Relaxed structures from a DFT study of Ni(tmeda)Cl2 adsorbed on Ni-terminated δ-Ni2Si(100) (axes b < a < c)

They can include metastable forms and reference structures, such as a clean host or a free molecule. Learned potentials proposed many of the starting structures, and made any amorphous part.

A slab (C6Cl2H16N2Ni73Si36), relaxed in rev-vdW-DF2 with the first 48 atoms held:
135
Lattice="13.1821 0 0 -5.6624 11.904 0 0 0 25" pbc="T T F"
Ni -0.02 1.707 6
Ni 10.021 3.691 6
Ni 6.881 5.675 6
Ni 3.74 7.659 6
Ni 0.599 9.643 6
Ni -2.542 11.627 6
Ni 4.464 1.849 6.646
Ni 1.323 3.833 6.646
Ni -1.818 5.817 6.646
Ni 8.223 7.801 6.646
Ni 5.083 9.785 6.646
Ni 1.942 11.769 6.646
Si 8.826 1.8 6.872
Si 5.686 3.784 6.872
Si 2.545 5.768 6.872
Si -0.596 7.752 6.872
Si -3.737 9.736 6.872
Si 6.305 11.72 6.872
Si 2.235 1.8 7.232
Si -0.905 3.784 7.232
Si 9.136 5.768 7.232
Si 5.995 7.752 7.232
Si 2.854 9.736 7.232
Si -0.286 11.72 7.232
Ni 11.055 1.849 7.459
Ni 7.914 3.833 7.459
Ni 4.773 5.817 7.459
Ni 1.632 7.801 7.459
Ni -1.508 9.785 7.459
Ni -4.649 11.769 7.459
Ni 6.571 1.707 8.104
Ni 3.43 3.691 8.104
Ni 0.289 5.675 8.104
Ni -2.851 7.659 8.104
Ni 7.19 9.643 8.104
Ni 4.049 11.627 8.104
Ni 3.47 0.277 8.508
Ni 0.33 2.261 8.508
Ni 10.371 4.245 8.508
Ni 7.23 6.229 8.508
Ni 4.09 8.213 8.508
Ni 0.949 10.197 8.508
Ni 12.169 0.135 9.154
Ni 9.028 2.119 9.154
Ni 5.887 4.103 9.154
Ni 2.747 6.087 9.154
Ni -0.394 8.071 9.154
Ni -3.535 10.055 9.154
Si 7.806 0.182 9.311
Si 4.659 2.173 9.332
Si 5.291 10.101 9.342
Si 1.526 4.156 9.354
Si -1.615 6.141 9.359
Si 8.428 8.122 9.362
Si 1.19 0.144 9.786
Si 11.231 2.124 9.78
Si 8.088 4.111 9.78
Si 4.95 6.099 9.786
Si 1.808 8.078 9.793
Si -1.333 10.062 9.792
Ni 5.556 0.106 9.892
Ni 2.415 2.09 9.923
Ni -0.721 4.075 9.916
Ni 9.319 6.058 9.927
Ni 6.18 8.04 9.929
Ni 3.039 10.021 9.897
Ni 3.754 4.208 10.531
Ni 0.616 6.191 10.537
Ni -2.527 8.176 10.539
Ni 7.517 10.155 10.534
Ni 10.028 0.208 10.585
Ni 6.875 2.204 10.585
Ni 0.019 1.758 11.034
Ni 10.058 3.75 11.029
Ni 6.91 5.725 11.036
Ni 3.77 7.704 11.044
Ni -2.517 11.669 11.044
Ni 0.628 9.689 11.057
Ni 1.921 11.738 11.526
Ni 4.45 1.811 11.559
Ni 1.318 3.811 11.585
Ni -1.826 5.803 11.589
Ni 8.206 7.778 11.594
Ni 5.053 9.765 11.573
Si 8.772 1.719 12.169
Ni 11.041 1.83 12.178
Si 5.635 3.693 12.216
Si -0.902 3.776 12.228
Ni 7.906 3.811 12.194
Ni 4.754 5.78 12.214
Ni 1.614 7.764 12.22
Ni -1.535 9.749 12.221
Si 2.84 9.722 12.214
Si 6.243 11.635 12.245
Ni -4.676 11.735 12.215
Si -0.3 11.697 12.201
Si 2.229 1.773 12.254
Si 2.498 5.682 12.329
Si 9.133 5.758 12.252
Si -0.644 7.672 12.331
Si 5.974 7.735 12.258
Si -3.794 9.653 12.327
Ni 3.416 3.634 12.892
Ni 0.265 5.629 12.913
Ni -2.879 7.614 12.917
Ni 7.148 9.603 12.898
Ni 6.546 1.652 12.984
Ni 4.004 11.599 12.997
H 7.771 4.483 14.598
H 11.054 3.231 14.828
H 11.516 1.514 14.862
Cl 6.64 1.316 15.175
Cl 3.675 11.663 15.193
H 6.302 3.917 15.434
C 11.438 2.425 15.468
C 7.272 4.403 15.577
Ni 8.686 1.778 15.84
H -0.743 2.707 15.844
H 9.747 4.684 15.759
H 7.129 5.416 15.995
N 8.111 3.595 16.495
N 10.509 2.185 16.6
C 9.374 4.342 16.737
H 11.254 0.223 16.86
H 9.179 5.241 17.35
C 10.37 3.429 17.406
C 11.074 1.119 17.462
H 6.428 2.858 17.52
H -1.831 3.922 17.519
C 7.358 3.387 17.756
H 12.024 1.465 17.905
H 7.122 4.362 18.221
H 10.36 0.876 18.261
H 10.025 3.144 18.411
H 7.937 2.776 18.46

A slab (C6Cl2H16N2Ni73Si36), relaxed in rev-vdW-DF2 with the first 48 atoms held:
135
Lattice="13.1821 0 0 -5.6624 11.904 0 0 0 25" pbc="T T F"
Ni -0.02 1.707 6
Ni 10.021 3.691 6
Ni 6.881 5.675 6
Ni 3.74 7.659 6
Ni 0.599 9.643 6
Ni -2.542 11.627 6
Ni 4.464 1.849 6.646
Ni 1.323 3.833 6.646
Ni -1.818 5.817 6.646
Ni 8.223 7.801 6.646
Ni 5.083 9.785 6.646
Ni 1.942 11.769 6.646
Si 8.826 1.8 6.872
Si 5.686 3.784 6.872
Si 2.545 5.768 6.872
Si -0.596 7.752 6.872
Si -3.737 9.736 6.872
Si 6.305 11.72 6.872
Si 2.235 1.8 7.232
Si -0.905 3.784 7.232
Si 9.136 5.768 7.232
Si 5.995 7.752 7.232
Si 2.854 9.736 7.232
Si -0.286 11.72 7.232
Ni 11.055 1.849 7.459
Ni 7.914 3.833 7.459
Ni 4.773 5.817 7.459
Ni 1.632 7.801 7.459
Ni -1.508 9.785 7.459
Ni -4.649 11.769 7.459
Ni 6.571 1.707 8.104
Ni 3.43 3.691 8.104
Ni 0.289 5.675 8.104
Ni -2.851 7.659 8.104
Ni 7.19 9.643 8.104
Ni 4.049 11.627 8.104
Ni 3.47 0.277 8.508
Ni 0.33 2.261 8.508
Ni 10.371 4.245 8.508
Ni 7.23 6.229 8.508
Ni 4.09 8.213 8.508
Ni 0.949 10.197 8.508
Ni 12.169 0.135 9.154
Ni 9.028 2.119 9.154
Ni 5.887 4.103 9.154
Ni 2.747 6.087 9.154
Ni -0.394 8.071 9.154
Ni -3.535 10.055 9.154
Si -1.61 6.133 9.344
Si 8.426 8.118 9.312
Si 5.277 10.109 9.331
Si 7.807 0.188 9.354
Si 4.666 2.174 9.359
Si 1.527 4.155 9.363
Si 1.187 0.143 9.78
Si 11.231 2.132 9.785
Si 8.089 4.11 9.793
Si 4.948 6.093 9.793
Si 1.809 8.08 9.786
Si -1.332 10.059 9.78
Ni 5.56 0.107 9.915
Ni 2.418 2.09 9.928
Ni -0.721 4.072 9.93
Ni 9.321 6.053 9.899
Ni 6.175 8.042 9.891
Ni 3.034 10.025 9.923
Ni 10.035 0.24 10.53
Ni 6.897 2.223 10.537
Ni 3.754 4.208 10.539
Ni 0.616 6.188 10.535
Ni -2.536 8.144 10.586
Ni 7.494 10.14 10.584
Ni 0.009 1.757 11.036
Ni 10.052 3.739 11.044
Ni 3.763 7.701 11.044
Ni 0.638 9.694 11.034
Ni -2.505 11.686 11.028
Ni 6.91 5.721 11.057
Ni 8.203 7.771 11.527
Ni 4.455 1.835 11.589
Ni 1.305 3.81 11.595
Ni -1.848 5.799 11.576
Ni 5.068 9.746 11.556
Ni 1.938 11.747 11.585
Ni 11.035 1.813 12.212
Ni 7.896 3.797 12.219
Ni 4.746 5.78 12.221
Si 9.122 5.756 12.218
Si 5.981 7.728 12.2
Ni 1.604 7.767 12.215
Si -3.792 9.656 12.169
Ni -1.522 9.766 12.177
Si 6.253 11.63 12.207
Ni -4.657 11.748 12.194
Si -0.282 11.713 12.226
Si 8.779 1.715 12.33
Si 2.232 1.79 12.253
Si 5.637 3.704 12.332
Si -0.927 3.768 12.259
Si 2.488 5.685 12.327
Si -0.658 7.668 12.251
Si 2.847 9.709 12.253
Ni 6.547 1.661 12.913
Ni 3.402 3.646 12.917
Ni 0.248 5.635 12.899
Ni 4.036 11.57 12.891
Ni -2.898 7.637 13.002
Ni 7.162 9.589 12.981
H 0.754 0.528 14.566
H -1.523 11.21 14.805
H -1.077 9.489 14.874
Cl -3.217 7.74 15.201
Cl 7.24 9.251 15.172
H 6.833 11.843 15.435
C -1.153 10.413 15.462
C 0.275 0.446 15.555
H 2.756 0.759 15.673
Ni -3.907 9.758 15.83
H -0.152 10.692 15.842
H 0.118 1.461 15.965
N -4.513 11.572 16.466
N -2.093 10.205 16.59
C 2.402 0.444 16.667
H -1.352 8.252 16.917
H 2.198 1.36 17.252
H 4.395 0.083 17.437
C -2.242 11.475 17.355
C -1.537 9.166 17.491
H 7.019 10.82 17.532
C -5.237 11.366 17.744
H -0.59 9.524 17.932
H 0.183 0.439 18.203
H -2.258 8.949 18.29
H -4.635 10.773 18.444
H -2.569 11.222 18.373

A slab (C6Cl2H16N2Ni73Si36), relaxed in rev-vdW-DF2 with the first 48 atoms held:
135
Lattice="13.1821 0 0 -5.6624 11.904 0 0 0 25" pbc="T T F"
Ni -0.02 1.707 6
Ni 10.021 3.691 6
Ni 6.881 5.675 6
Ni 3.74 7.659 6
Ni 0.599 9.643 6
Ni -2.542 11.627 6
Ni 4.464 1.849 6.646
Ni 1.323 3.833 6.646
Ni -1.818 5.817 6.646
Ni 8.223 7.801 6.646
Ni 5.083 9.785 6.646
Ni 1.942 11.769 6.646
Si 8.826 1.8 6.872
Si 5.686 3.784 6.872
Si 2.545 5.768 6.872
Si -0.596 7.752 6.872
Si -3.737 9.736 6.872
Si 6.305 11.72 6.872
Si 2.235 1.8 7.232
Si -0.905 3.784 7.232
Si 9.136 5.768 7.232
Si 5.995 7.752 7.232
Si 2.854 9.736 7.232
Si -0.286 11.72 7.232
Ni 11.055 1.849 7.459
Ni 7.914 3.833 7.459
Ni 4.773 5.817 7.459
Ni 1.632 7.801 7.459
Ni -1.508 9.785 7.459
Ni -4.649 11.769 7.459
Ni 6.571 1.707 8.104
Ni 3.43 3.691 8.104
Ni 0.289 5.675 8.104
Ni -2.851 7.659 8.104
Ni 7.19 9.643 8.104
Ni 4.049 11.627 8.104
Ni 3.47 0.277 8.508
Ni 0.33 2.261 8.508
Ni 10.371 4.245 8.508
Ni 7.23 6.229 8.508
Ni 4.09 8.213 8.508
Ni 0.949 10.197 8.508
Ni 12.169 0.135 9.154
Ni 9.028 2.119 9.154
Ni 5.887 4.103 9.154
Ni 2.747 6.087 9.154
Ni -0.394 8.071 9.154
Ni -3.535 10.055 9.154
Si -1.605 6.133 9.34
Si 8.426 8.121 9.297
Si 5.277 10.114 9.341
Si 7.805 0.188 9.36
Si 4.667 2.171 9.366
Si 1.528 4.152 9.359
Si 1.183 0.14 9.788
Si 11.231 2.127 9.79
Si 8.09 4.109 9.789
Si 4.947 6.095 9.788
Si 1.808 8.081 9.788
Si -1.332 10.058 9.787
Ni 5.556 0.103 9.931
Ni 2.418 2.085 9.93
Ni -0.721 4.069 9.925
Ni 9.325 6.057 9.881
Ni 6.177 8.048 9.877
Ni 3.033 10.026 9.924
Ni 10.032 0.238 10.536
Ni 6.894 2.22 10.535
Ni 3.754 4.203 10.535
Ni 0.617 6.185 10.535
Ni -2.528 8.146 10.585
Ni 7.49 10.144 10.59
Ni 0.01 1.759 11.04
Ni 10.05 3.731 11.049
Ni 6.91 5.723 11.042
Ni 3.766 7.704 11.047
Ni 0.634 9.693 11.039
Ni -2.511 11.678 11.039
Ni 8.21 7.775 11.508
Ni 4.451 1.828 11.598
Ni 1.307 3.808 11.589
Ni -1.844 5.794 11.569
Ni 5.073 9.755 11.571
Ni 1.927 11.746 11.59
Ni 11.04 1.803 12.217
Ni 7.885 3.798 12.212
Ni 4.753 5.777 12.211
Si 9.117 5.756 12.174
Si 5.994 7.732 12.164
Ni 1.602 7.767 12.215
Si -3.784 9.662 12.151
Ni -1.518 9.762 12.204
Ni -4.667 11.749 12.208
Si 8.778 1.718 12.32
Si 2.227 1.788 12.262
Si 5.631 3.697 12.344
Si -0.924 3.764 12.253
Si 2.49 5.687 12.316
Si -0.663 7.663 12.275
Si 2.845 9.711 12.253
Si 6.255 11.616 12.295
Si -0.292 11.708 12.262
Ni 6.55 1.663 12.917
Ni 3.399 3.652 12.915
Ni 0.251 5.629 12.897
Ni 4.023 11.574 12.9
Ni -2.914 7.634 12.989
Ni 7.193 9.565 12.995
H 5.16 6.633 14.582
H 8.156 4.459 14.827
H 9.838 5.031 14.98
Cl -3.115 7.761 15.197
Cl 7.366 9.321 15.207
H 4.988 8.24 15.351
C 8.99 4.605 15.529
C 5.023 7.162 15.538
H 6.11 4.899 15.647
Ni 8.004 7.294 15.832
H 9.278 3.623 15.949
H 4.072 6.824 15.989
N 6.149 6.838 16.448
C 6.162 5.363 16.645
N 8.598 5.533 16.622
H -2.559 6.001 17.014
H 5.267 5.042 17.21
H 7.523 3.875 17.442
C 7.431 4.972 17.36
H 5.884 8.634 17.511
C 9.739 5.662 17.563
C 5.934 7.56 17.727
H 9.945 4.684 18.031
H 4.986 7.231 18.19
H 9.494 6.399 18.339
H 7.444 5.382 18.38
H 6.763 7.383 18.422

A slab (C6Cl2H16N2Ni73Si36), relaxed in rev-vdW-DF2 with the first 48 atoms held:
135
Lattice="13.1821 0 0 -5.6624 11.904 0 0 0 25" pbc="T T F"
Ni -0.02 1.707 6
Ni 10.021 3.691 6
Ni 6.881 5.675 6
Ni 3.74 7.659 6
Ni 0.599 9.643 6
Ni -2.542 11.627 6
Ni 4.464 1.849 6.646
Ni 1.323 3.833 6.646
Ni -1.818 5.817 6.646
Ni 8.223 7.801 6.646
Ni 5.083 9.785 6.646
Ni 1.942 11.769 6.646
Si 8.826 1.8 6.872
Si 5.686 3.784 6.872
Si 2.545 5.768 6.872
Si -0.596 7.752 6.872
Si -3.737 9.736 6.872
Si 6.305 11.72 6.872
Si 2.235 1.8 7.232
Si -0.905 3.784 7.232
Si 9.136 5.768 7.232
Si 5.995 7.752 7.232
Si 2.854 9.736 7.232
Si -0.286 11.72 7.232
Ni 11.055 1.849 7.459
Ni 7.914 3.833 7.459
Ni 4.773 5.817 7.459
Ni 1.632 7.801 7.459
Ni -1.508 9.785 7.459
Ni -4.649 11.769 7.459
Ni 6.571 1.707 8.104
Ni 3.43 3.691 8.104
Ni 0.289 5.675 8.104
Ni -2.851 7.659 8.104
Ni 7.19 9.643 8.104
Ni 4.049 11.627 8.104
Ni 3.47 0.277 8.508
Ni 0.33 2.261 8.508
Ni 10.371 4.245 8.508
Ni 7.23 6.229 8.508
Ni 4.09 8.213 8.508
Ni 0.949 10.197 8.508
Ni 12.169 0.135 9.154
Ni 9.028 2.119 9.154
Ni 5.887 4.103 9.154
Ni 2.747 6.087 9.154
Ni -0.394 8.071 9.154
Ni -3.535 10.055 9.154
Si 7.806 0.186 9.296
Si 4.658 2.177 9.339
Si 5.297 10.102 9.341
Si 1.523 4.156 9.359
Si -1.615 6.139 9.366
Si 8.429 8.121 9.359
Si 1.188 0.144 9.79
Si 11.23 2.121 9.788
Si 8.085 4.11 9.787
Si 4.95 6.097 9.787
Si 1.809 8.077 9.788
Si -1.335 10.063 9.789
Ni 5.556 0.111 9.88
Ni 2.414 2.089 9.924
Ni -0.726 4.071 9.93
Ni 9.319 6.054 9.93
Ni 6.18 8.038 9.924
Ni 3.045 10.027 9.876
Ni 3.75 4.207 10.535
Ni 0.613 6.187 10.535
Ni -2.528 8.171 10.535
Ni 7.517 10.153 10.536
Ni 10.036 0.209 10.59
Ni 6.872 2.209 10.583
Ni 0.014 1.757 11.039
Ni 10.054 3.74 11.039
Ni 6.91 5.729 11.039
Ni 3.769 7.703 11.047
Ni 0.629 9.691 11.041
Ni -2.518 11.67 11.05
Ni 1.925 11.745 11.507
Ni 4.453 1.816 11.568
Ni 1.307 3.808 11.589
Ni -1.832 5.797 11.598
Ni 8.209 7.778 11.589
Ni 5.06 9.763 11.571
Si 8.782 1.726 12.148
Ni 11.046 1.824 12.209
Ni 7.897 3.815 12.202
Ni 4.755 5.776 12.215
Ni 1.603 7.766 12.211
Ni -1.527 9.744 12.212
Si 2.838 9.725 12.163
Ni -4.685 11.736 12.217
Si -0.287 11.698 12.173
Si 2.225 1.774 12.253
Si 5.634 3.686 12.27
Si -0.912 3.771 12.261
Si 2.495 5.685 12.316
Si 9.127 5.758 12.262
Si -0.652 7.664 12.345
Si 5.978 7.733 12.253
Si -3.789 9.659 12.318
Si 6.232 11.629 12.297
Ni 3.405 3.637 12.896
Ni 0.268 5.63 12.915
Ni -2.883 7.622 12.917
Ni 7.154 9.597 12.9
Ni 6.576 1.643 12.985
Ni 3.976 11.596 12.994
H 2.134 8.493 14.58
H -1.087 10.307 14.813
H 4.39 0.173 14.949
Cl 6.782 1.533 15.191
Cl 3.663 11.635 15.204
H 3.664 9.027 15.34
C 2.673 8.603 15.534
C -1.306 11.133 15.506
H 0.161 8.644 15.643
Ni 1.551 11.368 15.821
H -2.319 10.987 15.924
H 2.774 7.603 15.994
N 1.907 9.494 16.439
C 0.561 8.892 16.639
N -0.304 11.175 16.602
H 4.929 1.308 16.976
H 0.644 7.947 17.21
C -0.324 9.885 17.348
H -1.358 9.508 17.432
C 4.995 0.368 17.533
H 3.651 10.001 17.501
C 2.653 9.605 17.718
H 4.019 0.146 18.002
H 2.744 8.608 18.188
H 5.765 0.463 18.309
H 0.042 10.076 18.367
H 2.149 10.292 18.408
